Relaxed structures from a DFT study of gaseous SiCl2(C2H4); name: dichloro(ethylene)silicon

They can include metastable forms and fragments. An ion may have rearranged or come apart. Learned potentials proposed many of the starting structures.

The neutral form of SiCl2(C2H4) (2 C, 2 Cl, 4 H and 1 Si atoms, singlet), relaxed in ωB97X-D3(BJ):
9
pbc="F F F"
Si 0.47 -0.826 0.298
Cl 1.336 -2.179 -0.941
Cl 0.69 -1.401 2.231
C 0.393 0.926 -0.147
C -0.982 0.115 -0.228
H 0.43 1.691 0.622
H 0.782 1.268 -1.101
H -1.735 0.414 0.494
H -1.384 -0.008 -1.229

The cation of SiCl2(C2H4) (2 C, 2 Cl, 4 H and 1 Si atoms, charge +1, doublet), relaxed in ωB97X-D3(BJ):
9
pbc="F F F"
Si 0.52 -0.919 0.166
Cl 1.245 -1.939 -1.35
Cl 0.784 -1.595 1.994
C 0.262 1.005 -0.067
C -0.99 0.266 -0.164
H 0.504 1.527 0.856
H 0.756 1.338 -0.977
H -1.667 0.254 0.687
H -1.414 0.064 -1.145

The anion of SiCl2(C2H4) (2 C, 2 Cl, 4 H and 1 Si atoms, charge -1, doublet), relaxed in ωB97X-D3(BJ):
9
pbc="F F F"
Si -0.834 -1.204 0.559
Cl 1.143 -2.186 0.596
Cl -1.618 -2.169 -1.279
C 0.578 1.262 0.519
C -0.204 0.414 -0.382
H 1.606 1.002 0.744
H 0.079 1.927 1.218
H 0.37 0.053 -1.24
H -1.121 0.9 -0.735

The neutral form of SiCl(C2H4) (2 C, 1 Cl, 4 H and 1 Si atoms, doublet), relaxed in ωB97X-D3(BJ):
8
pbc="F F F"
Si -0.624 -1.244 0.725
Cl 1.367 -1.773 1.203
C -0.189 0.792 0.325
C -0.101 0.054 -0.872
H -1.087 1.358 0.55
H 0.704 1.042 0.884
H 0.861 -0.276 -1.245
H -0.931 0.047 -1.57

The cation of SiCl(C2H4) (2 C, 1 Cl, 4 H and 1 Si atoms, charge +1, singlet), relaxed in ωB97X-D3(BJ):
8
pbc="F F F"
Si -0.555 -1.645 0.748
Cl 1.38 -2.021 1.048
C -0.273 0.848 0.317
C -0.007 0.331 -0.897
H -1.282 1.147 0.592
H 0.523 1.061 1.026
H 1.009 0.096 -1.203
H -0.796 0.183 -1.631

The anion of SiCl(C2H4) (2 C, 1 Cl, 4 H and 1 Si atoms, charge -1, singlet), relaxed in ωB97X-D3(BJ):
8
pbc="F F F"
Si -0.63 -1.17 0.668
Cl 1.452 -1.82 1.239
C -0.25 0.697 0.451
C -0.143 -0.102 -0.848
H -1.07 1.412 0.516
H 0.68 1.091 0.85
H 0.855 -0.211 -1.265
H -0.894 0.104 -1.61
